Relaxed point defects in Mg2Ni3O8 (C2/m)

Each is one defect in a periodic cell, named by the atoms that it adds and removes. Nearby atoms may have rearranged, and its site needn't be the most stable one. Unless it was free, the lattice is the bulk crystal's, which may come from another functional.

Mn in place of one Ni atom (Mg26MnNi38O104, atomic moments summing to 2.9 μB), relaxed in r2SCAN:
169
Lattice="-1.466 11.1714 4.5119 -11.4039 0 4.513 2.0369 -8.3786 9.0234" pbc="T T T"
O -4.532 0.002 1.964
Ni -0.733 -1.424 2.256
Mn -0.735 1.469 2.257
Ni -0.733 4.187 2.256
O -1.922 2.818 2.574
O -1.916 -0.019 2.71
Mg -8.41 0.001 3.869
Mg -3.456 2.801 3.874
O -5.156 -1.527 4.02
O -0.186 -1.269 4.022
O -0.175 1.255 4.04
O -5.158 1.529 4.021
O -5.158 4.061 4.022
Ni -1.468 -0.008 4.517
Ni -6.435 2.795 4.512
Ni -1.466 5.589 4.515
O -7.714 -1.526 5.005
O -2.747 -1.269 5.009
O -2.745 1.265 5.003
O -7.713 1.529 5.004
O -7.713 4.061 5.004
O -2.745 4.322 5.006
O -2.745 6.851 5.005
O -2.747 9.902 5.003
Mg 0.507 -2.795 5.158
Mg -4.461 0 5.156
Mg -9.415 2.801 5.152
Mg -4.461 5.587 5.16
O -5.999 -2.792 6.327
O -10.956 -0.017 6.316
O -1.031 -0.005 6.332
O -5.996 2.796 6.326
O -10.97 5.593 6.326
O -1.029 5.585 6.328
O -6.001 8.379 6.327
O -1.026 -2.796 6.478
O -5.99 -0.001 6.477
O -10.949 2.816 6.452
O -1.025 2.793 6.478
O -5.992 5.588 6.479
O -1.023 8.375 6.477
Ni -2.202 -4.167 6.767
Ni -7.166 -1.371 6.77
Ni -2.2 -1.424 6.772
Ni -7.161 1.373 6.769
Ni -2.198 1.42 6.768
Ni -7.165 4.215 6.769
Ni -2.199 4.165 6.77
Ni -7.169 6.957 6.769
Ni -2.198 7.007 6.77
Ni -7.169 9.8 6.768
O -3.375 -2.795 7.06
O -8.337 0.004 7.062
O -3.373 2.792 7.058
O -8.342 5.585 7.062
O -3.374 8.374 7.06
O -8.335 -2.792 7.21
O -3.368 -0.001 7.209
O -8.331 2.792 7.212
O -3.367 5.585 7.211
O -8.337 8.378 7.21
Mg 0.056 -5.594 8.361
Mg -4.906 -2.793 8.379
Mg -9.87 -0.006 8.383
Mg 0.062 0 8.375
Mg -4.904 2.793 8.377
Mg -9.872 5.586 8.382
Mg -4.906 8.38 8.377
O -1.656 -4.324 8.532
O -6.621 -4.058 8.533
O -6.62 -1.528 8.534
O -1.653 -1.266 8.536
O -1.653 1.264 8.533
O -6.616 1.528 8.534
O -6.618 4.059 8.533
O -11.585 4.324 8.535
O -1.653 4.32 8.535
O -1.653 6.849 8.534
O -11.59 6.854 8.534
O -6.622 7.115 8.534
O -11.59 9.904 8.527
Ni -2.938 -5.588 9.022
Ni -7.9 -2.793 9.024
Ni -2.932 -0.001 9.024
Ni -7.894 2.793 9.026
Ni -2.933 5.585 9.026
Ni -7.902 8.38 9.025
O 0.744 -7.123 9.497
O -4.214 -4.321 9.515
O -9.18 -4.058 9.514
O 0.753 -4.055 9.513
O -9.179 -1.53 9.517
O 0.756 -1.526 9.514
O -4.212 -1.266 9.515
O -4.212 1.264 9.514
O -9.171 1.529 9.515
O -9.178 4.055 9.516
O -4.213 4.321 9.514
O -4.213 6.851 9.514
O -9.181 7.115 9.517
Mg -5.929 -5.585 9.67
Mg -0.961 -2.795 9.667
Mg -5.926 -0.001 9.67
Mg -10.889 2.785 9.687
Mg -0.959 2.792 9.669
Mg -5.928 5.587 9.669
Mg -10.896 8.383 9.672
O -2.502 -5.588 10.837
O -7.464 -2.793 10.839
O -2.498 -0.001 10.839
O -7.461 2.793 10.841
O -2.498 5.583 10.84
O -7.46 -5.586 10.99
O -2.491 -2.793 10.988
O -7.456 -0.002 10.991
O -2.494 2.792 10.987
O -7.459 5.586 10.989
Ni -3.67 -7.007 11.279
Ni -8.634 -4.214 11.278
Ni -3.667 -4.164 11.279
Ni -8.633 -1.372 11.28
Ni -3.666 -1.422 11.28
Ni -8.629 1.371 11.281
Ni -3.668 1.42 11.279
Ni -8.632 4.214 11.28
Ni -3.67 4.163 11.279
Ni -8.633 6.958 11.281
O -9.808 -5.585 11.57
O -4.841 -2.793 11.57
O -9.806 0.001 11.571
O 0.127 0.003 11.569
O -4.842 2.791 11.569
O -9.807 5.585 11.571
O -4.837 -5.584 11.722
O -9.802 -2.792 11.721
O 0.137 -2.785 11.722
O -4.835 -0.002 11.721
O -9.8 2.792 11.719
O 0.134 2.791 11.715
O -4.838 5.584 11.72
Mg -6.372 -2.791 12.89
Mg -1.404 -0.002 12.889
Mg -6.371 2.792 12.891
Mg -11.34 5.585 12.891
O -8.09 -7.113 13.046
O -8.088 -4.056 13.042
O -8.087 -1.527 13.045
O -3.119 -1.267 13.045
O -3.12 1.262 13.042
O -8.085 1.528 13.046
O -8.086 4.058 13.045
O -3.127 4.32 13.045
Ni -9.366 -2.789 13.533
Ni -4.398 -0.001 13.536
Ni -9.366 2.793 13.534
Ni 0.571 2.785 13.53
O -5.678 -1.265 14.028
O -5.677 1.264 14.026
O -10.646 1.528 14.023
O -10.645 4.057 14.026
O -5.682 4.32 14.027
Mg -7.392 0 14.182
Mg -2.43 2.785 14.177
O -8.932 2.794 15.349
O -8.925 0.002 15.499
Ni -10.101 -1.364 15.792
Ni -10.101 1.373 15.788
Ni -10.102 4.214 15.792
O -6.309 2.792 16.083

Ru in place of one Ni atom (Mg12Ni17O48Ru, charge -2), loosely relaxed in r2SCAN:
78
Lattice="2.9321 0 -9.0239 4.969 8.3786 -0.0005 4.969 -8.3786 -0.0005" pbc="T T T"
O 6.621 -4.048 -8.537
O 6.615 -1.516 -8.54
O 11.549 -1.335 -8.487
O 11.551 1.333 -8.487
O 6.615 1.514 -8.539
O 6.621 4.045 -8.536
Mg 4.922 -2.817 -8.367
Mg 4.922 2.814 -8.369
Mg 9.859 -0.002 -8.334
O 8.342 -2.773 -7.207
O 8.342 2.77 -7.206
O 8.361 -5.56 -7.061
O 3.349 -0.002 -7.077
O 8.338 -0.002 -7.057
O 8.36 5.557 -7.06
Ni 7.177 -4.199 -6.766
Ni 7.161 -1.364 -6.764
Ni 7.161 1.361 -6.764
Ni 7.176 4.196 -6.765
Ni 7.147 -6.933 -6.717
Ni 7.147 6.93 -6.717
O 5.978 -0.001 -6.462
O 5.99 -5.54 -6.444
O 5.989 5.537 -6.442
O 5.995 -2.786 -6.33
O 10.93 -0.002 -6.348
O 5.995 2.783 -6.329
Mg 9.422 -2.802 -5.159
Mg 4.426 -0.002 -5.162
Mg 9.423 2.798 -5.16
O 7.723 -4.05 -5.001
O 7.718 -1.529 -4.992
O 2.741 -1.28 -4.961
O 2.74 1.277 -4.961
O 7.718 1.525 -4.992
O 7.723 4.047 -5.001
Ni 6.435 -2.79 -4.513
Ni 6.435 2.786 -4.512
Ni 6.434 8.376 -4.513
O 10.129 -1.281 -4.064
O 10.129 1.277 -4.064
O 5.146 -4.051 -4.025
O 5.151 -1.528 -4.033
O 5.151 1.525 -4.032
O 5.146 4.047 -4.024
Mg 3.448 -2.802 -3.866
Mg 8.443 -0.002 -3.864
Mg 3.447 2.798 -3.866
O 6.876 -2.786 -2.695
O 1.94 -0.002 -2.68
O 6.876 2.782 -2.694
O 6.88 -5.54 -2.583
O 6.892 -0.002 -2.563
O 6.88 5.536 -2.584
Ni 5.724 -6.935 -2.308
Ni 5.694 -4.199 -2.26
Ni 5.709 -1.365 -2.261
Ni 5.709 1.361 -2.26
Ni 5.694 4.196 -2.259
Ni 5.723 6.93 -2.306
O 4.511 -5.561 -1.964
O 4.533 -0.002 -1.967
O 9.52 -0.002 -1.95
O 4.51 5.557 -1.964
O 4.528 -2.773 -1.818
O 4.529 2.77 -1.817
Mg 7.949 -2.817 -0.658
Mg 3.012 -0.001 -0.69
Mg 7.949 2.813 -0.658
O 6.25 -4.048 -0.489
O 6.257 -1.517 -0.486
O 1.324 -1.337 -0.538
O 1.326 1.332 -0.539
O 6.257 1.513 -0.485
O 6.251 4.045 -0.488
Ni 4.969 -2.78 -0.001
Ru 0.002 -0.002 -0.004
Ni 4.97 2.777 0

Ru in place of one Ni atom (Mg12Ni17O48Ru, atomic moments summing to 1.9 μB), loosely relaxed in r2SCAN:
78
Lattice="2.9321 0 -9.0239 4.969 8.3786 -0.0005 4.969 -8.3786 -0.0005" pbc="T T T"
O 6.598 -4.035 -8.56
O 11.559 1.242 -8.613
O 6.615 -1.51 -8.534
O 11.579 -1.286 -8.545
O 6.618 1.524 -8.534
O 6.622 4.054 -8.536
Mg 4.905 -2.799 -8.374
Mg 9.852 -0.027 -8.405
Mg 4.94 2.806 -8.412
O 8.339 -2.742 -7.225
O 3.397 -0.098 -7.233
O 8.341 2.78 -7.216
O 8.372 -5.47 -7.118
O 8.348 0.019 -7.068
O 8.352 5.544 -7.061
Ru 7.168 -6.896 -6.768
Ni 7.168 -4.13 -6.768
Ni 7.168 -1.34 -6.769
Ni 7.168 1.375 -6.768
Ni 7.168 4.194 -6.768
Ni 7.168 6.903 -6.768
O 5.989 0.019 -6.469
O 5.985 5.544 -6.476
O 5.964 -5.47 -6.419
O 5.998 -2.742 -6.312
O 10.939 -0.099 -6.304
O 5.996 2.78 -6.321
Mg 9.431 -2.799 -5.163
Mg 4.485 -0.027 -5.132
Mg 9.396 2.806 -5.126
O 7.739 -4.034 -4.976
O 7.722 -1.51 -5.003
O 2.758 -1.287 -4.992
O 7.719 1.524 -5.003
O 7.714 4.054 -5.001
O 2.778 1.242 -4.924
Ni 6.448 -2.781 -4.502
Ni 6.44 2.787 -4.509
Ni 6.436 8.338 -4.49
O 5.166 -4.055 -4.018
O 5.161 -1.532 -4.014
O 10.125 -1.286 -4.013
O 10.129 1.253 -4.026
O 5.163 1.527 -4.02
O 5.166 4.055 -4.02
Mg 3.447 -2.802 -3.859
Mg 8.412 0.001 -3.861
Mg 3.461 2.815 -3.811
O 6.876 -2.793 -2.686
O 1.901 -0.016 -2.68
O 6.876 2.788 -2.691
O 6.874 -5.59 -2.536
O 6.88 -0.001 -2.542
O 6.881 5.572 -2.542
Ni 5.702 -6.967 -2.257
Ni 5.702 -4.213 -2.257
Ni 5.703 -1.373 -2.257
Ni 5.702 1.367 -2.256
Ni 5.702 4.207 -2.257
Ni 5.702 6.939 -2.257
O 4.53 -5.59 -1.976
O 4.525 -0.001 -1.971
O 4.523 5.572 -1.971
O 4.529 -2.793 -1.827
O 9.504 -0.017 -1.833
O 4.529 2.788 -1.821
Mg 7.958 -2.802 -0.654
Mg 2.993 0.001 -0.652
Mg 7.944 2.815 -0.702
O 6.239 -4.055 -0.495
O 6.244 -1.532 -0.499
O 1.279 -1.286 -0.5
O 1.276 1.253 -0.487
O 6.241 1.527 -0.493
O 6.238 4.055 -0.493
Ni 4.957 -2.781 -0.011
Ni 4.965 2.788 -0.004
Ni 4.968 8.338 -0.023

Ru in place of one Ni atom (Mg12Ni17O48Ru, charge +2), relaxed in r2SCAN:
78
Lattice="2.9321 0 -9.0239 4.969 8.3786 -0.0005 4.969 -8.3786 -0.0005" pbc="T T T"
Ni 7.923 2.791 -9.02
O 6.596 -4.045 -8.538
O 6.625 -1.518 -8.536
O 11.584 -1.269 -8.538
O 11.598 1.26 -8.521
O 6.647 1.524 -8.537
O 6.647 4.056 -8.539
Mg 4.901 -2.791 -8.367
Mg 9.807 -0.06 -8.402
Mg 4.99 2.798 -8.416
O 8.342 -2.746 -7.22
O 3.404 -0.074 -7.226
O 8.354 2.789 -7.202
O 8.345 -5.463 -7.135
O 8.345 0.02 -7.049
O 8.349 5.561 -7.046
Ru 7.17 -6.86 -6.77
Ni 7.17 -4.099 -6.768
Ni 7.17 -1.338 -6.768
Ni 7.17 1.381 -6.767
Ni 7.17 4.203 -6.767
Ni 7.17 6.923 -6.769
O 5.994 0.02 -6.486
O 5.99 5.562 -6.491
O 5.996 -5.464 -6.402
O 5.997 -2.747 -6.317
O 10.936 -0.073 -6.313
O 5.985 2.788 -6.331
Mg 9.439 -2.792 -5.169
Mg 4.532 -0.058 -5.132
Mg 9.35 2.798 -5.121
O 7.743 -4.045 -4.999
O 7.715 -1.518 -5.001
O 2.755 -1.27 -5.001
O 2.746 1.258 -5.019
O 7.693 1.524 -4.997
O 7.693 4.056 -4.996
Ni 6.447 -2.794 -4.501
Ni 6.418 2.791 -4.514
Ni 6.416 8.33 -4.495
O 5.172 -4.076 -4.023
O 5.161 -1.559 -4.009
O 10.13 -1.279 -4.011
O 10.128 1.248 -4.027
O 5.128 1.526 -4.019
O 5.163 4.068 -4.017
Mg 3.438 -2.806 -3.861
Mg 8.392 0.001 -3.865
Mg 3.488 2.841 -3.773
O 6.874 -2.818 -2.693
O 1.905 -0.013 -2.697
O 6.867 2.787 -2.701
O 6.876 -5.611 -2.551
O 6.869 -0.014 -2.544
O 6.881 5.581 -2.535
Ni 5.705 -6.977 -2.257
Ni 5.704 -4.236 -2.257
Ni 5.704 -1.392 -2.256
Ni 5.704 1.359 -2.255
Ni 5.704 4.214 -2.256
Ni 5.704 6.943 -2.257
O 4.534 -5.612 -1.962
O 4.539 -0.014 -1.968
O 4.526 5.582 -1.978
O 4.534 -2.818 -1.821
O 9.505 -0.013 -1.819
O 4.541 2.787 -1.809
Mg 7.97 -2.806 -0.651
Mg 7.919 2.842 -0.743
Mg 3.017 0.002 -0.645
O 6.236 -4.076 -0.49
O 6.246 -1.559 -0.504
O 1.278 -1.28 -0.503
O 1.283 1.247 -0.487
O 6.28 1.526 -0.491
O 6.245 4.069 -0.494
Ni 4.961 -2.794 -0.011
Ni 4.992 8.33 -0.021

Ru in place of one Ni atom (Mg12Ni17O48Ru, charge +4), relaxed in r2SCAN:
78
Lattice="2.9321 0 -9.0239 4.969 8.3786 -0.0005 4.969 -8.3786 -0.0005" pbc="T T T"
O 6.626 -4.071 -8.534
O 6.604 -1.533 -8.526
O 11.626 -1.316 -8.532
O 11.625 1.314 -8.532
O 6.603 1.533 -8.526
O 6.626 4.071 -8.534
Mg 9.738 0 -8.355
Mg 4.936 -2.833 -8.336
Mg 4.936 2.832 -8.336
O 8.316 -2.788 -7.207
O 8.316 2.788 -7.207
O 3.389 0 -7.132
O 8.339 -5.576 -7.032
O 8.303 0 -7.016
O 8.339 5.575 -7.031
Ni 7.16 -4.212 -6.763
Ni 7.137 -1.372 -6.752
Ni 7.136 1.372 -6.751
Ni 7.16 4.211 -6.763
Ni 7.166 -6.92 -6.698
Ni 7.166 6.92 -6.698
O 5.999 -5.58 -6.452
O 5.999 5.579 -6.451
O 5.984 0 -6.436
O 5.981 -2.805 -6.325
O 10.962 0 -6.342
O 5.981 2.805 -6.325
Mg 9.387 -2.813 -5.179
Mg 9.387 2.812 -5.179
Mg 4.453 0 -5.119
O 7.694 -4.061 -5.001
O 7.689 -1.539 -5.001
O 2.726 -1.265 -4.975
O 2.727 1.264 -4.975
O 7.689 1.538 -5.001
O 7.694 4.06 -5.001
Ni 6.422 -2.805 -4.513
Ni 11.39 0 -4.524
Ni 6.422 2.805 -4.513
O 10.119 -1.266 -4.067
O 10.12 1.265 -4.067
O 5.148 -4.061 -4.027
O 5.155 -1.538 -4.019
O 5.154 1.537 -4.019
O 5.149 4.061 -4.027
Mg 3.459 -2.81 -3.858
Mg 8.396 0 -3.904
Mg 3.459 2.81 -3.857
O 6.865 -2.806 -2.702
O 1.889 0 -2.717
O 6.865 2.805 -2.702
O 6.849 -5.577 -2.586
O 6.863 0 -2.588
O 6.849 5.577 -2.586
Ni 5.687 -6.924 -2.344
Ni 5.687 -4.213 -2.265
Ni 5.712 -1.372 -2.27
Ni 5.712 1.372 -2.27
Ni 5.687 4.212 -2.266
Ni 5.687 6.923 -2.344
O 4.516 -5.582 -1.997
O 4.548 0 -1.995
O 4.516 5.581 -1.997
O 9.464 -0.001 -1.908
O 4.532 -2.789 -1.815
O 4.533 2.788 -1.815
Mg 7.912 -2.841 -0.702
Mg 3.092 0 -0.668
Mg 7.913 2.841 -0.702
O 6.223 -4.075 -0.495
O 6.255 -1.536 -0.495
O 1.259 -1.298 -0.52
O 1.258 1.298 -0.521
O 6.254 1.536 -0.496
O 6.223 4.075 -0.495
Ni 4.96 -2.798 0
Ru 9.931 0 -0.006
Ni 4.96 2.797 0

Ru in place of one Ni atom (Mg12Ni17O48Ru, charge -1, atomic moments summing to 1 μB), loosely relaxed in r2SCAN:
78
Lattice="2.9321 0 -9.0239 4.969 8.3786 -0.0005 4.969 -8.3786 -0.0005" pbc="T T T"
Ru 2.938 0.003 -9.023
O 6.63 -4.05 -8.536
O 6.624 -1.516 -8.531
O 11.537 -1.325 -8.486
O 11.536 1.326 -8.487
O 6.624 1.514 -8.53
O 6.629 4.048 -8.535
Mg 4.924 -2.817 -8.371
Mg 4.922 2.816 -8.374
Mg 9.85 -0.001 -8.341
O 8.348 -2.773 -7.213
O 8.349 2.772 -7.211
O 8.369 -5.557 -7.055
O 3.36 -0.003 -7.086
O 8.367 5.556 -7.055
O 8.341 -0.001 -7.049
Ni 7.183 -4.198 -6.768
Ni 7.168 -1.367 -6.766
Ni 7.167 1.365 -6.765
Ni 7.183 4.196 -6.767
Ni 7.155 -6.93 -6.722
Ni 7.152 6.928 -6.719
O 5.986 -0.001 -6.469
O 5.999 -5.538 -6.447
O 5.997 5.536 -6.447
O 6.003 -2.783 -6.334
O 10.943 0 -6.315
O 6.003 2.782 -6.331
Mg 9.43 -2.805 -5.165
Mg 4.433 0 -5.164
Mg 9.431 2.803 -5.166
O 7.725 -4.047 -5.007
O 7.719 -1.524 -5.003
O 2.743 -1.278 -4.962
O 2.743 1.276 -4.963
O 7.719 1.522 -5.002
O 7.726 4.045 -5.005
Ni 6.438 -2.786 -4.517
Ni 1.47 -0.001 -4.516
Ni 6.439 2.785 -4.515
O 10.133 -1.278 -4.072
O 10.134 1.276 -4.071
O 5.151 -4.046 -4.026
O 5.159 -1.523 -4.027
O 5.159 1.522 -4.027
O 5.151 4.044 -4.024
Mg 3.447 -2.803 -3.866
Mg 8.445 -0.001 -3.867
Mg 3.447 2.802 -3.868
O 6.873 -2.783 -2.699
O 1.934 -0.001 -2.719
O 6.873 2.782 -2.697
O 6.88 -5.538 -2.587
O 6.893 0 -2.56
O 6.88 5.534 -2.585
Ni 5.724 -6.929 -2.314
Ni 5.694 -4.2 -2.265
Ni 5.71 -1.365 -2.265
Ni 5.71 1.364 -2.264
Ni 5.693 4.197 -2.263
Ni 5.726 6.926 -2.315
O 4.508 -5.558 -1.977
O 4.536 -0.001 -1.979
O 4.509 5.556 -1.975
O 9.521 -0.002 -1.943
O 4.53 -2.773 -1.819
O 4.529 2.771 -1.816
Mg 7.953 -2.818 -0.66
Mg 3.027 -0.001 -0.686
Mg 7.952 2.816 -0.662
O 6.247 -4.051 -0.497
O 6.255 -1.516 -0.499
O 1.339 -1.326 -0.548
O 1.344 1.325 -0.548
O 6.254 1.514 -0.498
O 6.246 4.049 -0.495
Ni 4.973 -2.78 -0.004
Ni 4.973 2.779 -0.002

Ru in place of one Ni atom (Mg12Ni17O48Ru, charge +1, atomic moments summing to 2.9 μB), loosely relaxed in r2SCAN:
78
Lattice="2.9321 0 -9.0239 4.969 8.3786 -0.0005 4.969 -8.3786 -0.0005" pbc="T T T"
O 6.629 -4.069 -8.531
O 6.627 -1.53 -8.525
O 11.542 -1.315 -8.511
O 11.542 1.312 -8.512
O 6.627 1.527 -8.524
O 6.63 4.065 -8.53
Mg 9.804 -0.002 -8.37
Mg 4.936 -2.828 -8.348
Mg 4.936 2.825 -8.349
O 8.342 -2.795 -7.209
O 8.342 2.791 -7.208
O 3.396 -0.002 -7.133
O 8.349 -5.587 -7.036
O 8.34 -0.002 -7.034
O 8.349 5.583 -7.035
Ni 7.175 -4.21 -6.761
Ni 7.17 -1.374 -6.761
Ni 7.171 1.37 -6.76
Ni 7.175 4.206 -6.761
Ni 7.159 -6.934 -6.721
Ni 7.159 6.93 -6.72
O 5.997 -0.002 -6.471
O 5.998 -5.572 -6.449
O 5.998 5.568 -6.448
O 6.003 -2.796 -6.329
O 10.966 -0.002 -6.321
O 6.004 2.792 -6.328
Mg 9.417 -2.806 -5.158
Mg 9.417 2.802 -5.159
Mg 4.473 -0.002 -5.147
O 7.715 -4.057 -5.001
O 7.714 -1.533 -5
O 2.742 -1.27 -4.983
O 2.743 1.267 -4.983
O 7.714 1.529 -5
O 7.716 4.053 -5
Ni 6.435 -2.795 -4.513
Ni 1.466 -0.002 -4.512
Ni 6.436 2.792 -4.512
O 5.154 -4.056 -4.025
O 5.156 -1.533 -4.025
O 10.128 -1.27 -4.042
O 10.128 1.267 -4.042
O 5.156 1.529 -4.025
O 5.155 4.053 -4.024
Mg 3.453 -2.806 -3.867
Mg 8.398 -0.002 -3.878
Mg 3.453 2.802 -3.867
O 6.867 -2.796 -2.697
O 1.905 -0.002 -2.704
O 6.868 2.792 -2.696
O 6.872 -5.572 -2.577
O 6.873 -0.002 -2.554
O 6.872 5.568 -2.577
Ni 5.711 -6.934 -2.305
Ni 5.695 -4.21 -2.265
Ni 5.7 -1.374 -2.265
Ni 5.7 1.37 -2.264
Ni 5.696 4.206 -2.264
Ni 5.711 6.93 -2.305
O 4.522 -5.587 -1.99
O 4.531 -0.002 -1.991
O 4.522 5.583 -1.989
O 9.474 -0.002 -1.892
O 4.528 -2.795 -1.817
O 4.529 2.791 -1.816
Mg 7.935 -2.828 -0.676
Mg 3.066 -0.002 -0.655
Mg 7.935 2.825 -0.677
O 6.241 -4.069 -0.496
O 6.244 -1.53 -0.501
O 1.328 -1.316 -0.514
O 1.328 1.312 -0.514
O 6.244 1.527 -0.501
O 6.242 4.065 -0.495
Ni 4.969 -2.798 -0.001
Ru 0 -0.002 0
Ni 4.97 2.795 0

Fe in place of one Ni atom (FeMg12Ni17O48, charge -2, atomic moments summing to 1.9 μB), loosely relaxed in r2SCAN:
78
Lattice="2.9321 0 -9.0239 4.969 8.3786 -0.0005 4.969 -8.3786 -0.0005" pbc="T T T"
Ni 2.937 -0.001 -9.02
O 6.632 1.501 -8.574
O 6.635 4.063 -8.579
O 6.609 -4.05 -8.548
O 6.614 -1.52 -8.53
O 11.588 -1.269 -8.505
O 11.585 1.273 -8.495
Mg 4.891 -2.77 -8.385
Mg 4.952 2.782 -8.375
Mg 9.897 -0.02 -8.345
O 8.337 -2.784 -7.213
O 8.336 2.783 -7.222
O 8.337 -5.57 -7.089
O 3.402 -0.01 -7.071
O 8.353 -0.011 -7.058
O 8.354 5.586 -7.049
Fe 7.186 -6.915 -6.753
Ni 7.168 -4.2 -6.77
Ni 7.171 -1.367 -6.764
Ni 7.161 1.37 -6.793
Ni 7.157 4.205 -6.796
Ni 7.178 6.956 -6.741
O 5.995 0 -6.475
O 5.962 2.781 -6.474
O 5.979 5.564 -6.487
O 6.002 -5.566 -6.445
O 5.999 -2.784 -6.321
O 10.971 -0.017 -6.311
Mg 4.44 0.004 -5.171
Mg 9.386 2.8 -5.194
Mg 9.446 -2.819 -5.149
O 7.731 -4.06 -4.993
O 7.721 -1.531 -4.996
O 2.74 -1.269 -4.956
O 2.735 1.289 -4.974
O 7.711 1.514 -5.031
O 7.709 4.058 -5.035
Ni 6.439 -2.796 -4.509
Ni 11.4 0.002 -4.511
Ni 6.433 2.783 -4.514
O 10.134 -1.274 -4.063
O 10.127 1.288 -4.064
O 5.151 -4.066 -4.021
O 5.153 -1.537 -4.028
O 5.153 1.512 -3.996
O 5.161 4.056 -3.989
Mg 3.426 -2.818 -3.877
Mg 8.434 0.015 -3.859
Mg 3.475 2.797 -3.816
O 6.873 -2.796 -2.694
O 1.898 0.007 -2.707
O 6.874 -0.009 -2.55
O 6.908 2.781 -2.554
O 6.885 -5.574 -2.547
O 6.886 5.575 -2.538
Ni 5.694 -6.959 -2.28
Ni 5.704 -4.216 -2.252
Ni 5.699 -1.378 -2.26
Ni 5.692 6.965 -2.284
Ni 5.71 1.367 -2.233
Ni 5.715 4.204 -2.229
O 4.53 -5.585 -1.959
O 4.518 -0.018 -1.967
O 9.467 0.005 -1.957
O 4.52 5.593 -1.976
O 4.529 -2.798 -1.819
O 4.539 2.783 -1.806
Mg 2.967 -0.006 -0.675
Mg 7.931 2.777 -0.667
Mg 7.978 -2.771 -0.638
O 6.25 -4.055 -0.484
O 6.252 -1.526 -0.495
O 1.277 -1.269 -0.524
O 1.28 1.277 -0.516
O 6.245 1.498 -0.452
O 6.242 4.062 -0.449
Ni 4.965 -2.79 -0.004
Ni 4.972 2.78 -0.003

Fe in place of one Ni atom (FeMg12Ni17O48, charge +2), loosely relaxed in r2SCAN:
78
Lattice="2.9321 0 -9.0239 4.969 8.3786 -0.0005 4.969 -8.3786 -0.0005" pbc="T T T"
Ni 7.887 -2.8 -9.021
Ni 7.906 2.792 -9.014
Ni 7.899 8.365 -9.016
O 6.593 -4.059 -8.527
O 6.616 -1.527 -8.527
O 11.577 -1.258 -8.523
O 11.597 1.255 -8.471
O 6.629 1.525 -8.527
O 6.629 4.059 -8.529
Mg 4.893 -2.787 -8.369
Mg 9.842 -0.032 -8.367
Mg 4.952 2.791 -8.378
O 8.328 -2.784 -7.208
O 3.367 -0.001 -7.214
O 8.34 2.796 -7.198
O 8.304 -5.558 -7.101
O 8.33 0.007 -7.05
O 8.331 5.589 -7.048
Fe 7.162 -6.868 -6.762
Ni 7.161 -4.173 -6.76
Ni 7.162 -1.361 -6.76
Ni 7.162 1.376 -6.759
Ni 7.162 4.222 -6.76
Ni 7.161 6.97 -6.76
O 5.994 0.007 -6.468
O 5.992 5.589 -6.473
O 6.019 -5.561 -6.419
O 5.994 -2.784 -6.314
O 10.956 -0.002 -6.306
O 5.984 2.796 -6.323
Mg 9.431 -2.787 -5.15
Mg 4.478 -0.031 -5.155
O 2.728 1.252 -5.051
Mg 9.373 2.792 -5.142
O 7.729 -4.059 -4.994
O 7.708 -1.528 -4.994
O 2.746 -1.259 -4.997
O 7.694 1.526 -4.992
O 7.694 4.059 -4.992
Ni 6.436 -2.799 -4.5
Ni 6.417 2.792 -4.507
Ni 6.424 8.364 -4.504
O 5.161 -4.073 -4.017
O 5.154 -1.547 -4.01
O 10.128 -1.263 -4.01
O 10.126 1.265 -4.018
O 5.131 1.525 -4.013
O 5.153 4.063 -4.01
Mg 3.432 -2.796 -3.856
Mg 8.403 0 -3.859
Mg 3.457 2.803 -3.823
O 6.863 -2.81 -2.687
O 1.899 0.001 -2.687
O 6.859 2.788 -2.692
O 6.87 -5.603 -2.545
O 6.861 -0.011 -2.545
O 6.869 5.588 -2.532
Ni 5.696 -6.964 -2.248
Ni 5.696 -4.234 -2.248
Ni 5.696 -1.384 -2.249
Ni 5.696 1.358 -2.249
Ni 5.695 4.218 -2.249
Ni 5.695 6.957 -2.248
O 4.523 -5.603 -1.951
O 4.531 -0.011 -1.953
O 4.522 5.589 -1.966
O 4.528 -2.81 -1.811
O 9.493 0.001 -1.809
O 4.533 2.787 -1.804
Mg 7.931 2.806 -0.681
Mg 7.96 -2.796 -0.64
Mg 2.989 0 -0.64
O 6.23 -4.073 -0.48
O 6.238 -1.548 -0.487
O 1.263 -1.262 -0.485
O 1.267 1.264 -0.479
O 6.261 1.525 -0.483
O 6.238 4.064 -0.487
